Relaxed surfaces of ScRhGe (P-62m)

Miller indices refer to the conventional cell with roughly a = 6.7 Å, c = 3.8 Å. A slab's termination, or an adsorbate's site, needn't be the most stable one. Unless it was free, the lattice is the bulk crystal's, which may come from another functional.

A (11-21) slab (9 Ge, 9 Rh and 9 Sc atoms), relaxed in RPBE with the first 9 atoms held:
27
Lattice="7.7968 0 0 -1.0151 7.7305 0 0 0 21.2975" pbc="T T F"
Ge 2.883 0.324 9.998
Ge -0.054 2.901 9.998
Sc 5.552 1.163 10.205
Sc 0.43 5.656 10.205
Rh 5.524 4.123 10.621
Rh 3.369 6.014 10.621
Sc 2.614 2.98 10.858
Rh 0.664 0.757 11.3
Ge 5.767 6.573 11.272
Ge 5.96 0.788 7.414
Ge 0.005 6.012 7.414
Sc 6.426 3.568 7.76
Sc 2.701 6.835 7.76
Sc 0.874 0.996 8.203
Rh 3.809 1.971 8.305
Rh 1.458 4.033 8.305
Ge 3.897 4.442 8.612
Rh 5.573 6.353 8.718
Sc 3.194 0.042 12.728
Sc -0.374 3.173 12.728
Ge 4.735 2.461 12.855
Ge 1.824 5.015 12.855
Rh 6.118 0.379 12.998
Rh -0.421 6.115 12.998
Sc 4.525 5.158 13.25
Rh 2.198 2.505 13.41
Ge 0.584 0.665 13.961

A (11-21) slab (9 Ge, 9 Rh and 9 Sc atoms), relaxed in RPBE with the first 15 atoms held:
27
Lattice="7.7968 0 0 -1.0151 7.7305 0 0 0 21.2975" pbc="T T F"
Ge 5.96 0.788 6.164
Ge 0.005 6.012 6.164
Sc 6.426 3.568 6.51
Sc 2.701 6.835 6.51
Sc 0.874 0.996 6.953
Rh 3.809 1.971 7.055
Rh 1.458 4.033 7.055
Ge 3.897 4.442 7.362
Rh 5.573 6.353 7.468
Ge 2.883 0.324 8.748
Ge -0.054 2.901 8.748
Sc 5.552 1.163 8.955
Sc 0.43 5.656 8.955
Rh 5.524 4.123 9.371
Rh 3.369 6.014 9.371
Sc 2.675 3.049 9.596
Ge 5.833 6.649 9.831
Rh 0.787 0.897 10.094
Sc 3.221 0.051 11.496
Sc -0.368 3.2 11.496
Ge 4.749 2.476 11.613
Ge 1.837 5.031 11.613
Rh 6.123 0.352 11.652
Rh -0.448 6.116 11.652
Sc 4.577 5.218 11.897
Rh 2.214 2.524 12.151
Ge 0.576 0.656 12.675

A (11-21) slab with O added as an adsorbate (9 Ge, 1 O, 9 Rh and 9 Sc atoms), relaxed in RPBE with the first 15 atoms held:
28
Lattice="7.7968 0 0 -1.0151 7.7305 0 0 0 21.2975" pbc="T T F"
Ge 5.96 0.788 6.164
Ge 0.005 6.012 6.164
Sc 6.426 3.568 6.51
Sc 2.701 6.835 6.51
Sc 0.874 0.996 6.953
Rh 3.809 1.971 7.055
Rh 1.458 4.033 7.055
Ge 3.897 4.442 7.362
Rh 5.573 6.353 7.468
Ge 2.883 0.324 8.748
Ge -0.054 2.901 8.748
Sc 5.552 1.163 8.955
Sc 0.43 5.656 8.955
Rh 5.524 4.123 9.371
Rh 3.369 6.014 9.371
Sc 2.68 3.018 9.557
Ge 5.801 6.619 9.885
Rh 0.75 0.886 10.084
Ge 1.787 4.983 11.399
Ge 4.777 2.542 11.48
Sc -0.357 3.204 11.471
Sc 3.385 0.001 11.656
Rh 6.289 0.475 11.723
Rh -0.364 6.192 11.656
Rh 2.292 2.594 12.143
Sc 4.479 5.35 12.077
Ge 0.733 0.744 12.668
O 3.796 7.017 12.828

A (11-21) slab with O added as an adsorbate (9 Ge, 1 O, 9 Rh and 9 Sc atoms), relaxed in RPBE with the first 14 atoms held:
28
Lattice="7.7968 0 0 -1.0151 7.7305 0 0 0 21.2975" pbc="T T F"
Ge 0.584 0.665 6.086
Rh 2.198 2.505 6.638
Sc 4.525 5.158 6.797
Rh 6.118 0.379 7.049
Rh -0.421 6.115 7.049
Ge 4.735 2.461 7.193
Ge 1.824 5.015 7.193
Sc 3.194 0.042 7.319
Sc -0.374 3.173 7.319
Rh 0.664 0.757 8.748
Ge 5.767 6.573 8.776
Sc 2.614 2.98 9.19
Rh 5.524 4.123 9.427
Rh 3.369 6.014 9.427
Sc 5.525 1.189 9.734
Sc 0.445 5.65 9.726
Ge 2.855 0.335 10.036
Ge -0.061 2.882 10.046
Rh 5.593 6.394 11.298
Ge 4.031 4.421 11.446
Rh 1.574 4.135 11.631
Rh 3.895 1.969 11.723
Sc 0.867 1.048 11.949
Sc 2.587 6.697 12.222
Sc 6.545 3.445 12.413
Ge 5.778 0.589 12.618
Ge -0.04 5.981 12.571
O 7.234 1.744 13.247

A (11-21) slab with CO added as an adsorbate (1 C, 9 Ge, 1 O, 9 Rh and 9 Sc atoms), relaxed in RPBE with the first 14 atoms held:
29
Lattice="7.7968 0 0 -1.0151 7.7305 0 0 0 21.2975" pbc="T T F"
Ge 0.584 0.665 6.086
Rh 2.198 2.505 6.638
Sc 4.525 5.158 6.797
Rh 6.118 0.379 7.049
Rh -0.421 6.115 7.049
Ge 4.735 2.461 7.193
Ge 1.824 5.015 7.193
Sc 3.194 0.042 7.319
Sc -0.374 3.173 7.319
Rh 0.664 0.757 8.748
Ge 5.767 6.573 8.776
Sc 2.614 2.98 9.19
Rh 5.524 4.123 9.427
Rh 3.369 6.014 9.427
Sc 5.574 1.208 9.689
Sc 0.473 5.684 9.688
Ge 2.883 0.361 10.057
Ge -0.018 2.905 10.057
Ge 3.865 4.406 11.34
Rh 5.531 6.308 11.307
Sc 0.615 0.7 11.785
Rh 3.584 1.947 11.954
Rh 1.464 3.807 11.954
Sc 6.303 3.445 12.278
Sc 2.591 6.699 12.278
Ge 5.719 0.715 12.53
Ge -0.039 5.766 12.53
C 1.958 2.232 13.079
O 1.34 1.528 13.883

A (11-21) slab with CO added as an adsorbate (1 C, 9 Ge, 1 O, 9 Rh and 9 Sc atoms), relaxed in RPBE with the first 15 atoms held:
29
Lattice="7.7968 0 0 -1.0151 7.7305 0 0 0 21.2975" pbc="T T F"
Ge 5.96 0.788 6.164
Ge 0.005 6.012 6.164
Sc 6.426 3.568 6.51
Sc 2.701 6.835 6.51
Sc 0.874 0.996 6.953
Rh 3.809 1.971 7.055
Rh 1.458 4.033 7.055
Ge 3.897 4.442 7.362
Rh 5.573 6.353 7.468
Ge 2.883 0.324 8.748
Ge -0.054 2.901 8.748
Sc 5.552 1.163 8.955
Sc 0.43 5.656 8.955
Rh 5.524 4.123 9.371
Rh 3.369 6.014 9.371
Sc 2.651 3.07 9.573
Ge 5.85 6.63 9.856
Rh 0.762 0.824 10.123
Sc 3.205 0.129 11.511
Sc -0.407 3.301 11.456
Ge 1.797 5.105 11.518
Rh 6.084 0.403 11.63
Ge 4.73 2.525 11.568
Sc 4.48 5.257 11.884
Rh -0.512 6.253 11.948
Rh 2.219 2.613 12.129
Ge 0.519 0.905 12.672
C 7.002 5.449 13.617
O 6.887 5.043 14.709

A (11-21) slab (9 Ge, 9 Rh and 9 Sc atoms), relaxed in RPBE with the first 14 atoms held:
27
Lattice="7.7968 0 0 -1.0151 7.7305 0 0 0 21.2975" pbc="T T F"
Ge 0.584 0.665 6.086
Rh 2.198 2.505 6.638
Sc 4.525 5.158 6.797
Rh 6.118 0.379 7.049
Rh -0.421 6.115 7.049
Ge 4.735 2.461 7.193
Ge 1.824 5.015 7.193
Sc 3.194 0.042 7.319
Sc -0.374 3.173 7.319
Rh 0.664 0.757 8.748
Ge 5.767 6.573 8.776
Sc 2.614 2.98 9.19
Rh 5.524 4.123 9.427
Rh 3.369 6.014 9.427
Sc 5.524 1.177 9.738
Sc 0.447 5.63 9.738
Ge 2.852 0.313 10.02
Ge -0.061 2.869 10.02
Rh 5.578 6.36 11.319
Ge 3.899 4.445 11.443
Rh 3.798 1.97 11.705
Rh 1.458 4.023 11.705
Sc 0.884 1.008 11.84
Sc 6.438 3.583 12.253
Sc 2.714 6.849 12.253
Ge 5.963 0.811 12.559
Ge 0.027 6.018 12.558

A (11-21) slab (12 Ge, 12 Rh and 12 Sc atoms), relaxed in RPBE with the first 18 atoms held:
36
Lattice="7.7968 0 0 -1.0151 7.7305 0 0 0 23.8453" pbc="T T F"
Ge 5.821 0.71 9.998
Ge -0.054 5.864 9.998
Sc 6.305 3.465 10.205
Sc 2.614 6.702 10.205
Rh 3.601 1.932 10.621
Rh 1.447 3.822 10.621
Sc 0.692 0.789 10.858
Ge 3.844 4.382 11.272
Rh 5.524 6.296 11.3
Ge 2.883 0.324 12.546
Ge -0.054 2.901 12.546
Sc 5.552 1.163 12.752
Sc 0.43 5.656 12.752
Rh 5.524 4.123 13.169
Rh 3.369 6.014 13.169
Sc 2.614 2.98 13.406
Rh 0.664 0.757 13.848
Ge 5.767 6.573 13.819
Ge 5.941 3.869 7.415
Ge 3.063 6.394 7.415
Sc 4.544 1.438 7.755
Sc 0.834 4.693 7.755
Sc 5.778 6.586 8.169
Rh 7.366 1.864 8.333
Rh 0.889 7.546 8.333
Ge 2.001 2.281 8.588
Rh 3.677 4.191 8.724
Sc 3.214 0.091 15.258
Sc -0.328 3.198 15.258
Ge 4.777 2.496 15.371
Ge 1.853 5.062 15.371
Rh 6.155 0.411 15.54
Rh -0.394 6.156 15.54
Sc 4.541 5.177 15.812
Rh 2.246 2.56 15.966
Ge 0.62 0.706 16.521

A (11-21) slab (12 Ge, 12 Rh and 12 Sc atoms), relaxed in RPBE with the first 18 atoms held:
36
Lattice="7.7968 0 0 -1.0151 7.7305 0 0 0 23.8453" pbc="T T F"
Ge 0.62 0.706 6.074
Rh 2.246 2.56 6.629
Sc 4.541 5.177 6.783
Rh 6.155 0.411 7.055
Rh -0.394 6.156 7.055
Ge 4.777 2.496 7.225
Ge 1.853 5.062 7.225
Sc 3.214 0.091 7.337
Sc -0.328 3.198 7.337
Rh 0.664 0.757 8.748
Ge 5.767 6.573 8.776
Sc 2.614 2.98 9.19
Rh 5.524 4.123 9.427
Rh 3.369 6.014 9.427
Sc 5.552 1.163 9.843
Sc 0.43 5.656 9.843
Ge 2.883 0.324 10.05
Ge -0.054 2.901 10.05
Ge 3.81 4.343 11.342
Rh 5.524 6.297 11.285
Sc 0.787 0.897 11.823
Rh 3.578 1.902 12.102
Rh 1.42 3.795 12.102
Sc 6.279 3.482 12.357
Sc 2.635 6.679 12.357
Ge 5.858 0.682 12.541
Ge -0.086 5.897 12.541
Rh 3.702 4.22 13.906
Rh 7.389 1.906 14.242
Ge 2.035 2.319 14.187
Rh 0.928 7.575 14.242
Sc 5.836 6.653 14.457
Sc 4.615 1.462 14.812
Sc 0.849 4.766 14.812
Ge 5.98 3.923 15.148
Ge 3.111 6.44 15.148

A (11-21) slab with C added as an adsorbate (1 C, 12 Ge, 12 Rh and 12 Sc atoms), relaxed in RPBE with the first 18 atoms held:
37
Lattice="7.7968 0 0 -1.0151 7.7305 0 0 0 23.8453" pbc="T T F"
Ge 5.941 3.869 6.165
Ge 3.063 6.394 6.165
Sc 4.544 1.438 6.505
Sc 0.834 4.693 6.505
Sc 5.778 6.586 6.919
Rh 7.366 1.864 7.083
Rh 0.889 7.546 7.083
Ge 2.001 2.281 7.338
Rh 3.677 4.191 7.474
Ge 5.821 0.71 8.748
Ge -0.054 5.864 8.748
Sc 6.305 3.465 8.955
Sc 2.614 6.702 8.955
Rh 3.601 1.932 9.371
Rh 1.447 3.822 9.371
Sc 0.692 0.789 9.608
Ge 3.844 4.382 10.022
Rh 5.524 6.296 10.05
Ge 2.908 0.389 11.317
Ge 0.007 2.933 11.318
Sc 5.51 1.319 11.542
Sc 0.591 5.635 11.542
Rh 5.57 4.153 12.046
Rh 3.392 6.062 12.045
Sc 2.698 3.076 12.268
Ge 5.897 6.722 12.339
Rh 0.766 0.873 12.657
Sc 3.237 0.192 14.061
Sc -0.232 3.234 14.062
Rh 6.051 0.319 14.181
Ge 4.921 2.555 14.188
Ge 1.893 5.212 14.188
Rh -0.472 6.04 14.18
C 1.455 1.658 14.401
Sc 4.667 5.321 14.495
Rh 2.661 3.034 14.976
Ge 0.329 0.375 15.531

A (11-21) slab with C added as an adsorbate (1 C, 12 Ge, 12 Rh and 12 Sc atoms), relaxed in RPBE with the first 18 atoms held:
37
Lattice="7.7968 0 0 -1.0151 7.7305 0 0 0 23.8453" pbc="T T F"
Ge 5.941 3.869 6.165
Ge 3.063 6.394 6.165
Sc 4.544 1.438 6.505
Sc 0.834 4.693 6.505
Sc 5.778 6.586 6.919
Rh 7.366 1.864 7.083
Rh 0.889 7.546 7.083
Ge 2.001 2.281 7.338
Rh 3.677 4.191 7.474
Ge 5.821 0.71 8.748
Ge -0.054 5.864 8.748
Sc 6.305 3.465 8.955
Sc 2.614 6.702 8.955
Rh 3.601 1.932 9.371
Rh 1.447 3.822 9.371
Sc 0.692 0.789 9.608
Ge 3.844 4.382 10.022
Rh 5.524 6.296 10.05
Ge 2.904 0.372 11.288
Ge -0.01 2.921 11.281
Sc 5.483 1.426 11.556
Sc 0.455 5.677 11.552
Rh 3.307 6.013 11.983
Rh 5.574 4.198 12.126
Sc 2.659 3.06 12.25
Ge 5.71 6.801 12.37
Rh 0.762 0.798 12.655
Sc 3.24 0.151 13.992
Sc -0.165 3.026 14.03
Ge 1.722 5.102 14.107
Rh 6.121 0.502 14.243
Rh -0.636 6.032 14.173
C 5.938 4.308 14.293
Ge 4.833 2.647 14.406
Sc 4.295 5.541 14.708
Rh 2.351 2.545 14.818
Ge 0.641 0.543 15.257

A (11-21) slab with C added as an adsorbate (1 C, 12 Ge, 12 Rh and 12 Sc atoms), relaxed in RPBE with the first 18 atoms held:
37
Lattice="7.7968 0 0 -1.0151 7.7305 0 0 0 23.8453" pbc="T T F"
Ge 0.62 0.706 6.074
Rh 2.246 2.56 6.629
Sc 4.541 5.177 6.783
Rh 6.155 0.411 7.055
Rh -0.394 6.156 7.055
Ge 4.777 2.496 7.225
Ge 1.853 5.062 7.225
Sc 3.214 0.091 7.337
Sc -0.328 3.198 7.337
Rh 0.664 0.757 8.748
Ge 5.767 6.573 8.776
Sc 2.614 2.98 9.19
Rh 5.524 4.123 9.427
Rh 3.369 6.014 9.427
Sc 5.552 1.163 9.843
Sc 0.43 5.656 9.843
Ge 2.883 0.324 10.05
Ge -0.054 2.901 10.05
Ge 3.868 4.32 11.336
Rh 5.5 6.293 11.294
Sc 0.714 0.868 11.726
Rh 1.482 3.912 11.975
Rh 3.51 1.855 12.097
Sc 6.302 3.442 12.392
Ge 5.806 0.686 12.543
Ge -0.102 5.878 12.541
Sc 2.671 6.638 12.501
Rh 3.749 4.114 13.906
Ge 1.83 2.489 14.052
Rh 1.672 0.032 14.16
Rh 7.215 1.839 14.337
Sc 5.9 6.678 14.409
Sc 4.394 1.324 14.801
Sc 0.927 4.964 14.928
C 2.218 6.977 14.961
Ge 5.998 3.912 15.164
Ge 3.585 5.885 15.738

A (11-21) slab (12 Ge, 12 Rh and 12 Sc atoms), relaxed in RPBE with the first 18 atoms held:
36
Lattice="7.7968 0 0 -1.0151 7.7305 0 0 0 23.8453" pbc="T T F"
Ge 5.941 3.869 6.165
Ge 3.063 6.394 6.165
Sc 4.544 1.438 6.505
Sc 0.834 4.693 6.505
Sc 5.778 6.586 6.919
Rh 7.366 1.864 7.083
Rh 0.889 7.546 7.083
Ge 2.001 2.281 7.338
Rh 3.677 4.191 7.474
Ge 5.821 0.71 8.748
Ge -0.054 5.864 8.748
Sc 6.305 3.465 8.955
Sc 2.614 6.702 8.955
Rh 3.601 1.932 9.371
Rh 1.447 3.822 9.371
Sc 0.692 0.789 9.608
Ge 3.844 4.382 10.022
Rh 5.524 6.296 10.05
Ge 2.903 0.357 11.286
Ge -0.024 2.925 11.286
Sc 5.525 1.29 11.579
Sc 0.56 5.646 11.579
Rh 5.529 4.131 12.019
Rh 3.376 6.018 12.018
Sc 2.653 3.025 12.219
Ge 5.868 6.689 12.376
Rh 0.763 0.87 12.653
Sc 3.221 0.092 14.023
Sc -0.329 3.205 14.024
Rh 6.149 0.385 14.215
Ge 4.773 2.506 14.223
Ge 1.864 5.059 14.223
Rh -0.419 6.146 14.214
Sc 4.609 5.255 14.473
Rh 2.239 2.553 14.767
Ge 0.599 0.683 15.265

A (11-21) slab with CH3 added as an adsorbate (1 C, 12 Ge, 3 H, 12 Rh and 12 Sc atoms), relaxed in RPBE with the first 18 atoms held:
40
Lattice="7.7968 0 0 -1.0151 7.7305 0 0 0 23.8453" pbc="T T F"
Ge 5.941 3.869 6.165
Ge 3.063 6.394 6.165
Sc 4.544 1.438 6.505
Sc 0.834 4.693 6.505
Sc 5.778 6.586 6.919
Rh 7.366 1.864 7.083
Rh 0.889 7.546 7.083
Ge 2.001 2.281 7.338
Rh 3.677 4.191 7.474
Ge 5.821 0.71 8.748
Ge -0.054 5.864 8.748
Sc 6.305 3.465 8.955
Sc 2.614 6.702 8.955
Rh 3.601 1.932 9.371
Rh 1.447 3.822 9.371
Sc 0.692 0.789 9.608
Ge 3.844 4.382 10.022
Rh 5.524 6.296 10.05
Ge 2.886 0.336 11.311
Ge -0.04 2.913 11.277
Sc 5.512 1.305 11.56
Sc 0.492 5.642 11.566
Rh 5.54 4.152 12.009
Rh 3.343 5.986 11.98
Sc 2.649 2.993 12.192
Ge 5.795 6.718 12.405
Rh 0.703 0.856 12.662
Sc -0.311 3.191 14.018
Sc 3.35 0.073 14.058
Ge 4.802 2.538 14.147
Ge 1.857 5.032 14.106
Rh -0.409 6.121 14.181
Rh 6.224 0.369 14.358
Sc 4.604 5.285 14.521
Rh 2.281 2.568 14.744
Ge 0.741 0.668 15.231
C 3.974 7.333 16.071
H 2.904 7.591 16.267
H 4.07 6.318 16.527
H 5.54 0.246 16.773

A (11-21) slab with CH3 added as an adsorbate (1 C, 12 Ge, 3 H, 12 Rh and 12 Sc atoms), relaxed in RPBE with the first 18 atoms held:
40
Lattice="7.7968 0 0 -1.0151 7.7305 0 0 0 23.8453" pbc="T T F"
Ge 0.62 0.706 6.074
Rh 2.246 2.56 6.629
Sc 4.541 5.177 6.783
Rh 6.155 0.411 7.055
Rh -0.394 6.156 7.055
Ge 4.777 2.496 7.225
Ge 1.853 5.062 7.225
Sc 3.214 0.091 7.337
Sc -0.328 3.198 7.337
Rh 0.664 0.757 8.748
Ge 5.767 6.573 8.776
Sc 2.614 2.98 9.19
Rh 5.524 4.123 9.427
Rh 3.369 6.014 9.427
Sc 5.552 1.163 9.843
Sc 0.43 5.656 9.843
Ge 2.883 0.324 10.05
Ge -0.054 2.901 10.05
Ge 3.778 4.372 11.313
Rh 5.506 6.281 11.302
Sc 0.775 0.897 11.817
Rh 3.586 1.939 12.063
Rh 1.406 3.807 12.093
Sc 6.257 3.486 12.335
Sc 2.616 6.695 12.431
Ge 5.832 0.682 12.536
Ge -0.089 5.887 12.554
Rh 3.732 4.248 13.847
Rh 7.392 1.931 14.224
Ge 2.043 2.366 14.163
Rh 0.872 7.623 14.217
Sc 5.829 6.684 14.429
Sc 4.618 1.509 14.778
Sc 0.867 4.81 14.865
Ge 5.994 3.961 15.13
Ge 3.086 6.432 15.273
H 1.553 4.872 17.077
C 2.36 5.642 17.062
H 3.217 5.156 17.544
H 1.999 6.471 17.683

A (11-21) slab with CH3 added as an adsorbate (1 C, 12 Ge, 3 H, 12 Rh and 12 Sc atoms), relaxed in RPBE with the first 18 atoms held:
40
Lattice="7.7968 0 0 -1.0151 7.7305 0 0 0 23.8453" pbc="T T F"
Ge 5.941 3.869 6.165
Ge 3.063 6.394 6.165
Sc 4.544 1.438 6.505
Sc 0.834 4.693 6.505
Sc 5.778 6.586 6.919
Rh 7.366 1.864 7.083
Rh 0.889 7.546 7.083
Ge 2.001 2.281 7.338
Rh 3.677 4.191 7.474
Ge 5.821 0.71 8.748
Ge -0.054 5.864 8.748
Sc 6.305 3.465 8.955
Sc 2.614 6.702 8.955
Rh 3.601 1.932 9.371
Rh 1.447 3.822 9.371
Sc 0.692 0.789 9.608
Ge 3.844 4.382 10.022
Rh 5.524 6.296 10.05
Ge 2.885 0.332 11.285
Ge -0.046 2.904 11.285
Sc 5.528 1.23 11.542
Sc 0.5 5.641 11.543
Rh 5.519 4.112 11.992
Rh 3.36 6.009 11.993
Sc 2.643 3.012 12.175
Ge 5.821 6.634 12.426
Rh 0.791 0.901 12.694
Sc 3.214 0.103 14.047
Sc -0.317 3.199 14.046
Ge 4.8 2.465 14.054
Ge 1.82 5.081 14.054
Rh 6.147 0.361 14.233
Rh -0.443 6.141 14.235
Sc 4.524 5.157 14.537
Rh 2.277 2.594 14.9
Ge 0.604 0.688 15.268
C 3.07 3.503 16.645
H 3.826 4.326 16.637
H 3.544 2.685 17.205
H 2.203 3.895 17.196
